Relaxed surfaces of Sr6Y2Al4O15 (C2)

Miller indices refer to the conventional cell with roughly a = 17.8 Å, b = 5.8 Å, c = 7.8 Å, beta = 90.6°. A slab's termination, or an adsorbate's site, needn't be the most stable one. Unless it was free, the lattice is the bulk crystal's, which may come from another functional.

A (310) slab (12 Al, 45 O, 18 Sr and 6 Y atoms), relaxed in r2SCAN with the first 36 atoms held:
81
Lattice="7.6977 0 0 -0.1147 12.2954 0 0 0 27.9591" pbc="T T F"
O 1.858 10.609 11.67
Sr 7.583 8.314 11.797
Sr 3.741 3.951 11.902
O 1.692 1.715 11.992
O 5.848 1.759 11.96
Sr 7.294 12.059 11.969
Sr 3.842 0.018 12.064
Sr 0.174 4.052 12.155
O 5.499 6.906 12.152
O 1.969 7.99 13.213
O 2.274 4.965 13.445
O 5.61 4.382 13.597
O 7.153 9.906 13.617
Al 5.841 6.143 13.688
Al 1.806 1.7 13.765
O 7.583 6.293 13.863
Y 1.746 10.123 13.893
O 3.984 10.152 13.918
Al 1.627 6.471 14.009
O 3.485 2.144 14.103
Y 5.723 2.17 14.132
O 1.735 0.008 14.257
O 0.316 2.451 14.343
O 5.776 12.273 14.301
Al 5.662 10.5 14.355
O 5.195 6.74 15.181
Sr 3.734 4.564 15.63
O 1.858 6.601 15.768
Sr 7.583 4.305 15.895
Sr 3.626 12.237 15.999
Sr 7.294 8.05 16.066
O 1.577 10.002 16.089
O 5.733 10.046 16.058
O 5.499 2.897 16.249
Sr 3.727 8.305 16.162
Sr 0.174 0.043 16.252
O 5.695 10.364 7.812
O 1.828 6.449 7.852
Sr 3.715 7.924 7.989
Sr 7.195 12.153 7.964
Sr 0.267 8.143 8.306
O 1.647 12.131 9.081
O 2.298 9.182 9.228
O 7.159 1.567 9.501
Al 1.859 5.757 9.494
O 5.682 8.179 9.451
Al 5.8 9.966 9.499
Y 1.864 1.932 9.829
O 7.541 10.23 9.852
Al 1.593 10.607 9.915
O 4.026 1.877 10
O 3.505 6.316 10.016
O 1.763 4.095 10.086
Y 5.71 6.088 10.188
O 0.318 6.498 10.174
Al 5.731 2.261 10.272
O 5.889 4.013 10.428
O 5.074 10.627 10.93
Sr 3.699 8.57 11.557
O 1.982 4.073 17.345
O 2.276 1.118 17.384
O 5.514 0.317 17.681
Al 5.836 2.038 17.75
O 7.54 2.415 17.819
O 7.224 5.831 17.857
Y 1.768 6.274 17.882
Al 1.689 10.018 17.899
O 4.01 5.995 17.954
Al 1.562 2.537 18.056
O 5.715 8.204 18.142
O 1.709 8.307 18.189
Y 5.72 10.352 18.187
O 3.327 10.695 18.269
O 0.163 10.811 18.31
Al 5.657 6.495 18.568
O 5.161 2.563 19.288
Sr 3.441 0.611 19.361
Sr 3.737 4.323 19.721
O 1.89 2.696 19.788
Sr 7.194 3.897 19.819
O 5.679 5.647 20.123

A (001) slab (16 Al, 60 O, 24 Sr and 8 Y atoms), relaxed in r2SCAN with the first 46 atoms held:
108
Lattice="9.245 0 0 -3.5544 10.8999 0 0 0 30.7941" pbc="T T F"
O 2.438 0.639 11.947
O 0.661 6.089 11.947
O 4.157 2.426 13.295
Al 8.244 2.726 13.293
O 2.907 5.089 13.343
O 2.38 7.876 13.295
Al 6.467 8.176 13.293
O 1.13 10.539 13.343
Al 3.386 0.83 13.426
Y 5.024 4.449 13.445
Al 1.609 6.28 13.426
Y 3.246 9.899 13.445
O 7.352 1.208 13.541
O 5.574 6.658 13.541
O 7.24 4.114 13.642
O 5.463 9.564 13.642
O 0.607 2.567 13.92
O -1.17 8.017 13.92
O 2.859 0.731 15.111
O 1.082 6.181 15.111
Sr 0.016 0.435 15.397
Sr 5.672 1.618 15.43
Sr 2.218 3.506 15.364
Sr -1.761 5.885 15.397
Sr 3.895 7.068 15.43
Sr 0.441 8.956 15.364
O 5.014 4.449 15.683
O 3.237 9.899 15.683
O 7.528 1.809 16.874
O 5.751 7.259 16.874
O -0.519 4.599 17.152
O -2.296 10.049 17.152
Y 2.851 0.726 17.35
O 1.104 2.185 17.253
Y 1.073 6.176 17.35
O -0.673 7.635 17.253
Al 4.53 4.218 17.368
Al 2.752 9.668 17.368
O 4.183 2.491 17.451
Al -0.512 2.885 17.501
O 2.966 5.053 17.499
O 2.406 7.941 17.451
Al -2.289 8.335 17.501
O 1.189 10.503 17.499
O 5.408 4.622 18.847
O 3.631 10.072 18.847
Sr 3.641 7.588 7.892
Sr 5.764 1.486 8.043
O 3.109 9.866 8.048
O 5.393 4.098 8.053
Sr 7.094 5.598 8.054
O 5.653 7.36 8.944
O -0.437 4.462 9.22
O 7.385 1.777 9.5
Al 4.437 4.196 9.539
O 3.069 5.344 9.48
O -2.054 9.903 9.484
O -0.873 7.209 9.576
Al 2.55 9.688 9.692
Y 2.725 0.743 9.759
O 1.01 2.024 9.829
O 4.031 2.507 9.81
Al -0.533 2.817 9.847
Y 1.017 6.068 9.803
O 2.143 7.955 9.82
Al -2.302 8.228 9.758
O 1.168 10.732 9.917
O 5.277 4.667 11.094
O 3.509 9.902 11.182
Sr 4.128 7.057 11.306
Sr -3.542 10.881 11.267
Sr 5.817 1.629 11.394
O -2.648 8.135 11.502
O -0.74 3.055 11.589
Sr -1.693 5.48 11.612
Sr 0.198 8.819 11.745
Sr 1.941 3.216 11.867
Sr 4.276 7.045 18.934
Sr 0.187 0.079 19.129
Sr 5.943 1.654 19.069
O -2.713 8.425 19.207
O -0.587 2.808 19.294
Sr 0.333 8.843 19.384
Sr -1.515 5.508 19.498
Sr 2.07 3.345 19.556
O 0.85 6.057 19.627
O 2.495 0.648 19.716
O 4.163 2.483 20.901
O 2.352 8.018 20.894
O 1.366 10.613 20.916
Al 8.333 2.679 21.037
Y 5.09 4.478 21.049
O 5.742 6.548 20.982
Al 6.517 8.112 20.954
Y 3.411 9.89 20.98
Al 1.735 6.405 21.132
Al 3.585 0.839 21.162
O 7.835 1.005 21.2
O 2.931 5.085 21.214
O 7.125 3.867 21.325
O -1.04 8.15 21.302
O 5.496 9.386 21.611
O 0.634 2.773 21.872
Sr 0.648 0.443 22.615
O 2.927 0.317 22.713
Sr 0.473 8.849 22.741
O 1.064 6.387 22.768
Sr 1.799 4.273 23.137

A (100) slab (8 Al, 30 O, 12 Sr and 4 Y atoms), relaxed in r2SCAN with the first 29 atoms held:
54
Lattice="5.7324 0 0 0 7.6977 0 0 0 33.6129" pbc="T T F"
O 3.48 5.08 11.987
O 3.997 1.743 12.298
O 0.148 7.038 13.156
Y 0.194 1.631 13.505
O 0.191 3.869 13.543
Sr 3.197 7.179 13.542
Sr 3.087 3.613 13.791
Al 0.261 5.547 14.097
O 1.848 1.463 14.954
O 1.795 5.618 14.963
O 4.661 1.506 15.317
O 4.715 5.662 15.327
Al 3.127 1.577 16.183
Sr 0.22 3.512 16.489
O 3.058 3.255 16.737
Sr 0.331 7.643 16.738
Y 3.06 5.493 16.776
O 3.015 0.086 17.124
O 1.131 5.381 17.982
O 0.614 2.044 18.293
O 4.066 5.27 18.776
Al 5.697 5.612 19.305
Sr 2.457 3.505 19.534
Sr 2.827 7.354 19.534
O 5.717 7.354 19.534
Al 5.697 1.398 19.764
O 4.066 1.74 20.293
O 0.614 4.965 20.776
O 1.131 1.629 21.086
Sr 2.637 3.966 8.351
O 4.109 5.437 9.303
O 3.537 2.315 9.581
O 1.35 5.184 9.924
Al 2.89 5.786 10.527
Sr 0.04 7.247 10.638
Sr 5.292 3.708 10.89
O 2.749 7.473 10.864
Al 2.835 1.52 10.969
O 1.162 1.853 11.429
O 3.047 6.929 21.998
O 3.158 3.795 22.146
Y 3.033 1.592 22.299
Sr 0.333 7.109 22.307
Sr 0.112 3.444 22.534
Al 3.111 5.374 22.859
O 4.723 1.25 23.672
O 4.595 5.552 23.845
O 1.701 1.21 24.01
O 1.793 5.571 24.047
Al 0.235 1.407 24.964
Sr 3.279 7.498 25.048
Y 0.242 5.255 25.398
O 0.159 3.104 25.49
O 5.722 7.538 25.87

A (110) slab (8 Al, 30 O, 12 Sr and 4 Y atoms), relaxed in r2SCAN with the first 20 atoms held:
54
Lattice="7.6977 0 0 -0.1147 9.2443 0 0 0 26.7358" pbc="T T F"
O 5.309 0.101 11.431
Sr 7.409 1.668 11.644
Sr 3.842 1.939 11.616
O 1.973 0.236 12.018
Al 1.806 4.2 12.395
O 3.485 4.748 12.501
Y 5.723 4.784 12.515
O 0.316 5.129 12.581
Sr 3.734 7.594 12.798
Sr 7.583 7.479 13.15
O 1.735 2.901 13.586
O 5.891 2.893 13.639
O 7.267 0.468 14.075
O 5.499 6.374 14.092
Y 1.86 0.786 14.226
O 4.098 0.823 14.236
Al 5.777 1.328 14.474
O 1.969 7.816 14.562
Sr 3.741 3.614 15.177
Sr 0.174 3.817 15.359
Sr 7.251 9.236 7.988
O 7.27 2.238 8.541
O 6.383 4.93 8.46
O 4.054 3.188 8.676
O 5.42 8.056 8.718
Y 1.927 2.619 8.821
Al 5.883 3.338 8.971
O 1.988 0.574 9.119
Sr 4.278 5.937 9.156
Sr 0.19 5.699 10.083
O 2.363 7.075 10.359
Al 5.845 8.164 10.389
O -0.088 8.413 10.359
Al 1.675 8.664 10.439
O 1.621 3.438 10.745
O 5.886 3.371 10.768
O 5.71 6.571 11.142
Al 5.828 6.424 15.847
O 7.537 6.666 15.754
O 2.224 5.159 15.924
Al 1.56 6.749 15.865
O 1.874 1.823 16.158
O 5.815 1.676 16.286
O 5.529 4.77 16.522
O 5.103 7.482 17.036
Sr 3.654 0.086 17.058
O 1.963 7.524 17.371
Sr 0.011 8.976 17.37
Y 5.806 3.126 17.818
Al 1.843 2.403 17.894
O 0.256 3.254 17.944
Sr 3.437 5.755 17.939
O 3.513 3.192 18.06
O 1.78 0.856 18.65

A (100) slab (8 Al, 30 O, 12 Sr and 4 Y atoms), relaxed in r2SCAN with the first 27 atoms held:
54
Lattice="5.7324 0 0 0 7.6977 0 0 0 32.6669" pbc="T T F"
Sr 3.087 3.613 11.987
Al 0.261 5.547 12.293
O 1.848 1.463 13.149
O 1.795 5.618 13.159
O 4.661 1.506 13.513
O 4.715 5.662 13.522
Al 3.127 1.577 14.379
Sr 0.22 3.512 14.684
O 3.058 3.255 14.933
Sr 0.331 7.643 14.933
Y 3.06 5.493 14.971
O 3.015 0.086 15.32
O 1.131 5.381 16.178
O 0.614 2.044 16.489
O 4.066 5.27 16.972
Al 5.697 5.612 17.501
Sr 2.457 3.505 17.73
Sr 2.827 7.354 17.73
O 5.717 7.354 17.73
Al 5.697 1.398 17.96
O 4.066 1.74 18.489
O 0.614 4.965 18.972
O 1.131 1.629 19.282
O 3.015 6.923 20.14
Y 3.06 1.516 20.489
O 3.058 3.754 20.528
Sr 0.331 7.065 20.527
O 3.959 2.072 7.987
O 0.761 5.661 8.276
Sr 5.426 0.136 8.548
Al 2.238 5.878 9.042
Sr 5.26 3.753 9.067
O 2.918 7.442 9.091
Al 2.877 1.536 9.21
O 1.192 1.884 9.609
O 3.201 4.903 10.034
O 3.915 1.71 10.675
O 0.12 7.006 11.284
Y 0.203 1.592 11.649
O 0.133 3.876 11.714
Sr 3.261 7.244 11.819
Sr 0.246 3.531 20.828
Al 3.1 5.424 21.049
O 4.635 5.519 21.931
O 4.551 1.424 22.142
O 1.67 1.406 22.182
O 1.752 5.501 22.22
Al 0.236 1.468 23.215
Sr 2.937 3.475 23.371
Sr 2.942 7.306 23.551
O 0.335 3.17 23.766
Y 5.678 5.418 23.877
O 0.333 7.631 24.084
O 3.723 5.327 24.604

A (42-1) slab (20 Al, 75 O, 30 Sr and 10 Y atoms), relaxed in r2SCAN with the first 48 atoms held:
135
Lattice="11.9565 0 0 3.5667 14.1241 0 0 0 26.8221" pbc="T T F"
O 10.523 2.921 11.316
O 10.615 8.136 11.382
O 8.681 12.787 11.625
O 6.986 7.355 11.691
Y 4.628 3.127 11.769
Sr 10.851 0.326 11.995
O 5.003 13.787 12.042
Al 7.854 11.328 12.061
O 14.027 11.947 12.075
Sr 13.864 8.915 12.233
O 5.983 4.787 12.293
O 6.076 1.546 12.415
Sr 1.365 3.122 12.459
O 9.132 10.197 12.478
Al 7.564 0.629 12.683
Al 7.266 5.943 12.714
O 8.721 4.95 12.871
Al 10.401 9.043 12.862
Sr 4.513 11.736 13.1
O 11.739 4.955 13.223
O 11.799 10.095 13.179
Sr 3.717 0.173 13.31
O 4.726 9.017 13.352
O 8.613 1.797 13.485
Y 10.169 3.371 13.521
Sr 4.013 6.323 13.514
O 11.357 13.217 13.527
O 7.015 11.554 13.612
O 3.541 2.645 13.679
O 13.563 7.297 13.922
O 11.868 1.865 13.987
Y 13.077 11.76 14.065
O 9.885 8.296 14.338
Sr 7.343 8.959 14.292
Al 12.736 5.837 14.357
O 6.952 6.457 14.371
Sr 6.789 3.425 14.529
O 14.432 13.42 14.589
O 14.524 10.179 14.711
O 2.058 4.706 14.774
Sr 9.814 11.755 14.755
Al 0.192 0.452 15.01
Al 4.056 9.262 14.98
Al 3.326 3.553 15.158
O 5.213 13.583 15.168
Sr 9.395 6.246 15.397
O 4.724 4.605 15.476
O 8.231 13.589 15.519
O 4.332 1.893 7.799
O 8.012 11.803 8.004
Sr 0.071 0.075 8.191
Al 5.753 2.508 8.436
Al 9.597 11.431 8.392
Al 9.32 5.639 8.52
O 10.295 1.566 8.611
O 7.226 1.72 8.634
O 7.729 6.159 8.618
O 10.423 6.924 8.705
Sr 2.726 3.506 8.894
O 3.307 5.948 8.879
Sr 3.227 8.436 8.857
Sr 5.91 11.164 8.9
O 10.613 12.724 8.85
Y 8.67 0.142 9.002
O 10.06 9.94 9.019
O 5.576 8.581 9.083
O 9.778 4.163 9.189
O 5.736 13.555 9.204
O 14.059 12.782 9.301
Sr 8.169 13.972 9.297
Al 11.158 2.805 9.643
O 12.499 3.965 9.599
Y 11.636 8.518 9.565
O 5.497 3.614 9.712
Sr 5.657 6.02 9.676
Sr 8.291 8.368 9.777
O 13.135 10.091 9.992
O 0.419 1.371 10.151
O 13.166 7.127 10.391
Al 14.278 11.401 10.37
Al 2.646 6.131 10.499
O 3.85 10.495 10.467
Al 1.852 0.48 10.579
Sr 8.094 3.124 10.652
O 3.205 1.595 10.876
Sr 11.204 5.583 10.93
O 6.845 10.487 10.946
O 8.37 0.31 11.116
O 3.746 7.374 11.189
Sr 10.99 11.856 11.244
Y 5.363 8.894 11.251
O 2.968 4.707 11.474
Sr 12.097 8.757 15.515
Sr 8.839 0.859 15.668
O 9.456 3.619 15.688
O 4.218 7.729 15.834
O 5.12 10.4 15.786
Y 6.674 11.944 15.77
O 11.834 6.115 15.886
O 12.076 11.289 15.983
O 6.578 1.572 16.173
Y 5.919 6.31 16.312
O 8.356 10.538 16.375
Sr 12.5 3.66 16.576
O 2.926 2.775 16.66
O 7.501 7.835 16.669
Sr 3.361 11.939 16.709
Al 5.736 0.153 16.776
O 11.911 0.972 16.827
O 7.215 4.553 17.224
Sr 2.571 0.536 17.326
Al 8.874 3.898 17.35
Al 8.647 9.043 17.301
O 10.328 12.917 17.327
O 10.152 8.178 17.359
Al 11.883 12.112 17.512
Sr 2.91 6.558 17.649
O 13.186 13.355 17.641
Sr 5.264 3.009 17.665
O 6.13 12.235 17.882
Y 11.502 6.542 18.039
O 9.24 2.328 18.114
O 9.688 5.261 18.128
O 13.087 8.19 18.053
Sr 5.467 9.36 18.055
O 4.782 0.634 18.168
O 13.061 5.123 18.333
O 5.338 6.772 18.412
O 3.122 10.234 18.376
Y 10.549 0.849 18.455
Al 13.436 9.803 18.503
Sr 8.363 11.828 18.66
O 12.207 10.959 18.787
Sr 7.746 6.699 18.887
O 7.906 9.379 18.887

A (311) slab (12 Al, 45 O, 18 Sr and 6 Y atoms), relaxed in r2SCAN with the first 32 atoms held:
81
Lattice="9.5977 0 0 -4.554 11.2139 0 0 0 27.6992" pbc="T T F"
Sr 8.402 0.498 12.004
Sr 2.589 8.169 11.972
O 5.339 4.527 12.064
O 4.119 0.368 12.169
Sr 0.888 4.258 12.404
O -1.404 5.674 12.621
Al -0.522 7.206 12.818
O 5.185 9.499 12.793
O 1.199 1.541 12.96
Y 7.132 3.726 13.137
Al 5.424 0.146 13.342
O 6.279 1.704 13.356
O 2.132 10.125 13.385
Sr 5.897 6.926 13.541
Sr 3.815 2.795 13.849
O 0.863 6.73 13.788
O -1.428 8.275 13.837
Sr -2.37 10.43 14.023
O 3.521 7.374 14.196
O -0.601 3.172 14.397
O 2.403 4.557 14.53
Al 0.527 1.825 14.581
Al 2.272 6.273 14.733
Y 3.942 9.526 14.702
O 4.564 0.033 14.878
O 6.352 4.875 14.907
O 9.152 0.409 14.974
Sr -0.835 5.314 15.575
Sr 0.425 8.856 15.607
O 1.915 1.672 15.667
O 5.739 8.727 15.772
Sr 7.062 1.403 16.007
O 3.881 9.817 7.704
Sr -0.202 0.659 7.831
O 7.934 2.437 8.33
Sr 4.372 7.285 8.879
O 1.955 8.236 9.014
Al 2.77 9.824 9.034
O 4.985 4.81 9.336
O 1.629 11.057 9.543
Sr 5.955 2.26 9.645
Al -0.668 3.033 9.633
O -0.184 4.728 9.574
Y 1.075 6.425 9.67
O 0.574 1.805 9.823
Sr 7.103 5.551 10.414
O 3.964 9.652 10.406
Sr -0.291 9.845 10.455
O -2.684 10.347 10.524
O 5.911 7.612 10.641
O 2.841 5.977 10.745
Al 4.061 4.642 10.841
Y 2.227 1.256 11.144
O 7.897 2.971 11.081
Al 5.616 9.28 11.079
O 3.067 3.23 11.156
O 0.114 7.594 11.196
O 4.756 2.819 16.129
O 2.603 9.804 16.325
O 1.784 6.593 16.387
Al 5.666 4.324 16.469
Y 3.804 0.748 16.754
O -1.809 10.112 16.834
Sr 2.542 4.053 16.878
O -1.276 7.303 16.882
Al -2.584 8.526 17.021
O 7.162 4.085 17.343
O 0.375 4.555 17.418
O 4.62 5.347 17.441
Sr 3.833 7.804 17.602
O 5.593 0.288 17.764
Sr -4.327 11.139 17.993
O -0.719 2.035 18.125
Al 2.008 10.07 18.08
Al -0.935 3.742 18.291
Y 0.26 6.639 18.271
O 1.154 8.555 18.361
O 6.128 8.129 18.457
O 3.545 9.964 18.834
Sr 6.403 5.897 19.091
O -1.02 5.135 19.463

A (101) slab (12 Al, 45 O, 18 Sr and 6 Y atoms), relaxed in r2SCAN with the first 31 atoms held:
81
Lattice="5.7324 0 0 0 19.2822 0 0 0 26.1007" pbc="T T F"
Al 5.697 14.895 11.224
O 0.614 16.502 11.209
O 3.48 4.216 11.384
Al 2.831 5.822 11.368
O 3.058 18.418 11.673
O 4.066 14.553 11.753
Sr 0.22 18.75 11.805
O 1.131 13.784 11.978
Sr 3.197 8.998 12.164
Y 3.06 12.638 12.372
O 0.148 8.703 12.452
Al 0.261 2.484 12.677
O 4.715 11.248 12.814
O 1.795 10.934 13.003
O 1.795 1.724 13.098
O 2.851 6.329 13.05
Sr 5.694 6.329 13.05
Sr 2.457 15.97 13.05
O 4.715 1.411 13.286
Al 0.261 10.174 13.424
O 0.148 3.955 13.649
Y 3.06 0.021 13.729
Sr 3.197 3.661 13.937
O 1.131 18.156 14.123
Sr 0.22 13.191 14.296
O 4.066 17.388 14.348
O 3.058 13.523 14.428
Al 2.831 6.836 14.732
O 3.48 8.443 14.717
O 0.614 15.439 14.892
Al 5.697 17.046 14.877
O 3.424 5.136 7.769
Al 2.844 3.581 7.974
O 1.22 3.142 8.102
O 0.38 7.126 8.272
Sr 2.765 7.252 8.255
O 4.001 2.492 8.575
Y 0.146 1.419 8.924
Sr 0.391 16.969 8.89
O 2.896 16.74 9.011
Sr 5.464 4.887 9.213
O 1.706 19.246 9.449
O 4.751 10.04 9.501
Al 3.169 10.567 9.531
O 5.654 14.379 9.493
Sr 3.132 14.518 9.468
O 4.686 18.906 9.511
O 1.932 9.465 9.765
Al 3.098 18.248 9.877
Y 0.121 8.095 10.082
O 2.851 12.148 10.058
Sr 0.339 11.865 10.479
O 3.926 7 10.556
Sr 3.088 1.938 10.818
O 1.198 6.191 10.836
O 0.201 2.217 10.929
O 0.201 10.442 15.172
O 1.198 6.467 15.264
Sr 3.088 10.72 15.283
O 3.926 5.658 15.545
Sr 0.339 0.794 15.621
O 2.851 0.511 16.043
Y 0.121 4.563 16.019
Al 3.098 13.692 16.224
O 1.932 3.193 16.336
Al 3.169 2.091 16.57
O 4.751 2.618 16.6
O 4.686 13.035 16.59
Sr 3.132 17.422 16.632
O 5.654 17.562 16.607
O 1.706 12.695 16.651
Sr 5.464 7.771 16.887
O 2.896 15.2 17.089
Y 0.146 11.24 17.176
Sr 0.391 14.971 17.21
O 4.001 10.166 17.525
Sr 2.765 5.406 17.846
O 0.38 5.533 17.829
O 1.22 9.516 17.999
Al 2.844 9.077 18.127
O 3.424 7.523 18.331

A (312) slab (16 Al, 60 O, 24 Sr and 8 Y atoms), relaxed in r2SCAN with the first 45 atoms held:
108
Lattice="12.1033 0 0 -4.4196 11.4742 0 0 0 26.5621" pbc="T T F"
O 6.836 6.514 11.568
Sr 8.907 7.918 11.697
O -0.544 8.726 11.658
Al 8.581 0.447 11.788
Sr 3.352 5.259 11.811
Sr 4.978 1.87 11.877
Sr 10.296 3.5 11.924
O 7.945 3.696 11.928
Al 6.614 4.803 11.858
Y 5.478 8.278 11.889
Al -1.079 10.404 11.9
Y -0.052 6.544 12.092
O 4.38 10.193 12.063
Sr 7.221 11.277 12.083
Al 1.233 2.789 12.258
O 0.717 4.489 12.316
Sr 2.009 9.333 12.304
O -2.718 10.419 12.462
O 2.906 2.781 12.828
O 9.278 1.175 13.241
O 5.526 4.521 13.237
O 3.925 7.552 13.277
O -0.126 10.914 13.285
O -1.887 6.618 13.392
O 0.287 1.937 13.478
O 6.895 8.833 13.53
O 1.184 7.298 13.902
O 5.479 1.695 14.361
Sr 7.55 3.099 14.489
O 10.202 3.907 14.45
Sr 1.994 0.44 14.603
Al 2.804 7.102 14.58
Y 4.12 3.46 14.681
Al 9.667 5.586 14.692
Sr -0.799 8.525 14.67
Sr 4.519 10.156 14.717
O 2.168 10.352 14.721
Al 0.836 11.459 14.65
Y 10.694 1.726 14.885
O 3.023 5.374 14.856
Sr 5.863 6.459 14.875
Sr 0.652 4.514 15.096
Al 7.559 9.445 15.051
O 7.043 11.144 15.109
O 8.028 5.601 15.255
Sr 7.26 3.066 7.852
O 5.4 4.53 7.87
O 6.63 8.903 7.96
O 7.963 0.683 8.333
O 1.458 7.065 8.294
O 8.331 5.125 8.52
O -1.221 3.701 8.715
Sr 6.333 6.586 8.753
O -4.108 11.422 8.752
Sr 4.767 9.949 8.932
O 5.081 1.975 9.01
Al 7.825 9.613 9.017
Sr 0.997 4.952 9.124
Al 9.884 5.059 9.104
Y 11.127 1.572 9.174
Al 4.62 3.703 9.158
Sr -0.45 8.521 9.195
Sr 2.478 1.214 9.309
Y 6.22 0.14 9.388
O -2.759 8.822 9.354
Al 2.492 7.718 9.536
O 2.91 3.685 9.584
O 2.065 9.45 9.62
O 4.232 7.661 9.928
O -1.341 5.96 10.29
O -0.475 11.318 10.53
O 6.86 9.451 10.575
O 9.837 1.016 10.678
O 0.562 2.097 10.749
O 5.378 4.245 10.677
O 1.744 6.894 10.938
O 6.892 0.516 11.406
O -2.884 9.424 15.585
O 2.469 2.658 15.868
O -1.443 6.153 16.034
O 3.489 7.925 16.107
O -0.211 11.062 16.065
O 6.465 8.609 16.179
O 9 1.601 16.496
O 5.354 3.746 16.597
O -0.182 2.402 16.89
Sr 1.649 9.588 16.992
O 1.004 5.819 17.211
Al 1.54 2.249 17.341
O -0.398 8.422 17.325
Al 8.099 0.505 17.439
O 1.769 0.501 17.505
Al -0.483 6.651 17.476
Y -2.016 9.928 17.512
Sr 4.413 1.577 17.568
Al 6.391 4.7 17.558
Sr 3.099 5.079 17.575
Y 5.03 8.32 17.569
Sr 8.51 6.94 17.688
O 4.539 10.476 17.657
Sr 7.094 11.286 17.679
Sr 10.14 3.954 17.779
O 5.608 6.233 17.789
O 6.498 0.41 17.926
O 7.885 4.467 18.234
O 8.27 9.325 18.391
O 2.565 3.01 18.517
O -1.599 6.109 18.681

A (111) slab (12 Al, 45 O, 18 Sr and 6 Y atoms), relaxed in r2SCAN with the first 31 atoms held:
81
Lattice="9.245 0 0 -1.6817 9.4492 0 0 0 28.5709" pbc="T T F"
O 3.402 6.081 11.92
O 1.043 1.724 11.971
Sr 1.79 4.36 11.992
O 4.528 2.27 12.139
O 1.571 8.806 12.346
Sr 5.607 0.013 12.58
Al 8.724 2.315 12.575
O 5.902 7.178 12.807
Al 0.623 7.491 13.048
O 7.846 0.876 13.103
Sr 7.581 5.402 13.568
Al 4.521 2.98 13.738
O -0.174 3.25 14.03
O -0.675 8.249 13.97
O 1.15 6.176 14.106
O 2.905 3.588 14.164
O 5.726 4.115 14.25
Sr 1.942 1.089 14.525
Sr 3.992 6.114 14.513
Y 6.453 8.538 14.55
O 4.711 1.607 14.818
O 4.237 8.572 14.937
Y 1.158 4.356 15.408
Sr 7.266 2.507 15.646
O 6.463 6.715 15.849
Al 4.914 0.212 15.866
O 9.001 0.384 16.111
O -0.734 4.886 16.41
Sr 0.013 7.521 16.432
O 1.625 9.242 16.359
O 2.751 5.431 16.579
Sr 5.775 6.002 8.144
O 6.019 9.067 8.072
O 3.441 5.755 8.31
Al 7.658 8.695 8.459
O 7.338 4.019 8.564
O 7.974 7.053 8.566
Al 2.656 4.419 8.932
Sr -0.227 2.41 9.247
O 1.16 0.273 9.331
Al 4.837 9.336 9.438
O 3.233 2.968 9.576
O 1.105 4.739 9.558
O 4.773 0.263 9.677
Y 8.248 5.388 10.023
Sr 2.265 7.324 10.012
Sr 5.834 3.006 10.246
O 4.85 7.797 10.265
O 7.404 1.047 10.371
O 6.072 5.403 10.605
Y 2.973 1.143 10.771
O 8.284 3.607 11.449
Al 5.033 6.497 11.432
Sr 7.462 8.859 11.505
O -0.112 6.709 11.629
O 1.501 2.503 16.776
Sr 3.875 3.119 16.905
Al 6.936 5.48 17.004
O 5.771 0.899 17.224
O 6.024 4.056 17.428
Al 0.466 1.272 17.489
Sr 5.777 8.651 17.976
O 8.35 2.054 18.264
Al 2.793 6.005 18.259
O 7.405 6.459 18.441
O -0.751 9.402 18.604
O 1.268 6.841 18.7
O 4.106 7.062 18.702
Sr 2.652 9.138 18.937
Y 6.275 2.402 19.094
Sr -0.096 4.187 19.056
O 2.797 4.543 19.249
O 4.004 2.073 19.347
Y -0.553 7.612 19.683
O 6.537 0.44 19.946
Al 2.669 2.967 19.878
O 7.108 3.943 20.326
Sr 5.773 5.956 20.279
O 1.191 2.551 20.546
Sr 8.661 0.88 20.86
O 7.198 7.87 21.063
